Relaxed surfaces of V2Ru5TiGe2 (R3m)

Miller indices refer to the conventional cell with roughly a = 4.2 Å, c = 26.1 Å. A slab's termination, or an adsorbate's site, needn't be the most stable one. Unless it was free, the lattice is the bulk crystal's, which may come from another functional.

A (11-20) slab with N added as an adsorbate (Ge8NRu20Ti4V8, net moment 1 μB), relaxed in RPBE with the first 20 atoms held:
41
Lattice="7.4393 0 0 2.4798 8.8012 0 0 0 21.1426" pbc="T T F"
Ge 4.98 1.802 5.902
Ge 4.92 7.025 5.901
Ti 7.442 5.324 6.017
Ru 2.503 0.873 6.244
Ru 7.465 2.681 6.219
V 2.496 3.476 6.176
Ru 4.935 4.392 6.197
Ru 2.48 6.08 6.209
Ru 7.392 7.995 6.248
V 2.48 8.786 6.24
V 6.197 3.481 8.126
V 6.2 8.798 8.147
Ru 1.235 4.375 8.23
Ti 3.719 5.331 8.232
Ru 6.208 6.152 8.226
Ge 8.685 7.015 8.238
Ru 6.2 0.891 8.255
Ge 1.245 1.779 8.256
Ru 3.729 2.645 8.266
Ru 3.72 7.962 8.261
Ru 7.454 2.65 10.335
Ru 2.481 0.89 10.371
Ge 4.965 1.795 10.387
Ru 4.953 4.372 10.433
Ti 7.428 5.311 10.41
Ru 2.484 6.162 10.394
Ge 4.94 7.013 10.395
Ru 7.451 7.963 10.361
V 7.437 0.007 10.496
V 2.46 3.499 10.526
Ru 6.222 0.909 12.388
Ru 3.679 2.571 12.43
Ru 8.627 4.428 12.424
Ru 6.263 6.263 12.414
Ru 3.701 8.016 12.399
V 6.232 8.799 12.388
Ge 1.223 1.818 12.689
V 6.179 3.5 12.654
Ti 3.778 5.307 12.716
Ge 8.72 7.045 12.715
N 4.757 3.922 13.651

A (11-20) slab with N added as an adsorbate (Ge8NRu20Ti4V8, net moment 1.4 μB), relaxed in RPBE with the first 20 atoms held:
41
Lattice="7.4393 0 0 2.4798 8.8012 0 0 0 21.1426" pbc="T T F"
Ge 4.98 1.802 5.902
Ge 4.92 7.025 5.901
Ti 7.442 5.324 6.017
Ru 2.503 0.873 6.244
Ru 7.465 2.681 6.219
V 2.496 3.476 6.176
Ru 4.935 4.392 6.197
Ru 2.48 6.08 6.209
Ru 7.392 7.995 6.248
V 2.48 8.786 6.24
V 6.197 3.481 8.126
V 6.2 8.798 8.147
Ru 1.235 4.375 8.23
Ti 3.719 5.331 8.232
Ru 6.208 6.152 8.226
Ge 8.685 7.015 8.238
Ru 6.2 0.891 8.255
Ge 1.245 1.779 8.256
Ru 3.729 2.645 8.266
Ru 3.72 7.962 8.261
Ru 7.472 2.629 10.34
Ru 2.506 0.907 10.402
Ge 4.978 1.793 10.398
Ru 4.955 4.375 10.371
Ti 7.413 5.309 10.414
Ru 2.465 6.165 10.39
Ge 4.946 7.015 10.403
Ru 7.424 7.945 10.396
V 7.439 0.001 10.476
V 2.486 3.502 10.497
Ru 6.218 0.885 12.396
Ru 3.754 2.713 12.432
Ru 8.639 4.395 12.427
Ru 6.144 6.127 12.444
Ru 3.657 8.013 12.386
V 6.2 8.793 12.424
V 6.376 3.38 12.595
Ge 1.297 1.795 12.709
Ti 3.56 5.423 12.692
Ge 8.606 7.042 12.711
N 5.031 4.319 13.375
